Relaxed structures: Sr6GeO8

In Sr6GeO8, every Sr atom was replaced by Ca or Ba. Each began in the structure of Sr6GeO8, and the atoms and the lattice relaxed within its symmetry.

Sr6GeO8 (Fm-3m), relaxed in PBEsol (Quantum ESPRESSO):
{"group": "Fm-3m", "cell": {"a": 9.965}, "sites": [["Ge", "4a", 0, 0, 0], ["O", "8c", 0.25, 0.25, 0.25], ["O", "24e", 0, 0, 0.2012], ["Sr", "24d", 0, 0.25, 0.25]]}

Sr6GeO8 (Fm-3m), relaxed in HSE06 (VASP):
{"group": "Fm-3m", "cell": {"a": 10.019}, "sites": [["Ge", "4a", 0, 0, 0], ["O", "8c", 0.25, 0.25, 0.25], ["O", "24e", 0, 0, 0.1991], ["Sr", "24d", 0, 0.25, 0.25]]}

Ca6GeO8 (Fm-3m), relaxed in PBEsol (Quantum ESPRESSO):
{"group": "Fm-3m", "cell": {"a": 9.363}, "sites": [["Ca", "24d", 0, 0.25, 0.25], ["Ge", "4a", 0, 0, 0], ["O", "8c", 0.25, 0.25, 0.25], ["O", "24e", 0, 0, 0.2108]]}

Ca6GeO8 (Fm-3m), relaxed in HSE06 (VASP):
{"group": "Fm-3m", "cell": {"a": 9.418}, "sites": [["Ca", "24d", 0, 0.25, 0.25], ["Ge", "4a", 0, 0, 0], ["O", "8c", 0.25, 0.25, 0.25], ["O", "24e", 0, 0, 0.2084]]}

Ba6GeO8 (Fm-3m), relaxed in PBEsol (Quantum ESPRESSO):
{"group": "Fm-3m", "cell": {"a": 10.621}, "sites": [["Ba", "24d", 0, 0.25, 0.25], ["Ge", "4a", 0, 0, 0], ["O", "8c", 0.25, 0.25, 0.25], ["O", "24e", 0, 0, 0.1907]]}

Ba6GeO8 (Fm-3m), relaxed in HSE06 (VASP):
{"group": "Fm-3m", "cell": {"a": 10.625}, "sites": [["Ba", "24d", 0, 0.25, 0.25], ["Ge", "4a", 0, 0, 0], ["O", "8c", 0.25, 0.25, 0.25], ["O", "24e", 0, 0, 0.1895]]}

Ca6GeO8 (Fm-3m), held on the lattice of Sr6GeO8, relaxed in r2SCAN (VASP):
{"group": "Fm-3m", "cell": {"a": 10.037}, "sites": [["Ca", "24d", 0, 0.25, 0.25], ["Ge", "4a", 0, 0, 0], ["O", "8c", 0.25, 0.25, 0.25], ["O", "24e", 0, 0, 0.2021]]}

Ca6GeO8 (Fm-3m), held on the lattice of Sr6GeO8, relaxed in PBEsol (Quantum ESPRESSO):
{"group": "Fm-3m", "cell": {"a": 9.965}, "sites": [["Ca", "24d", 0, 0.25, 0.25], ["Ge", "4a", 0, 0, 0], ["O", "8c", 0.25, 0.25, 0.25], ["O", "24e", 0, 0, 0.2038]]}

Ca6GeO8 (Fm-3m), held on the lattice of Sr6GeO8, relaxed in HSE06 (VASP):
{"group": "Fm-3m", "cell": {"a": 10.018}, "sites": [["Ca", "24d", 0, 0.25, 0.25], ["Ge", "4a", 0, 0, 0], ["O", "8c", 0.25, 0.25, 0.25], ["O", "24e", 0, 0, 0.2016]]}
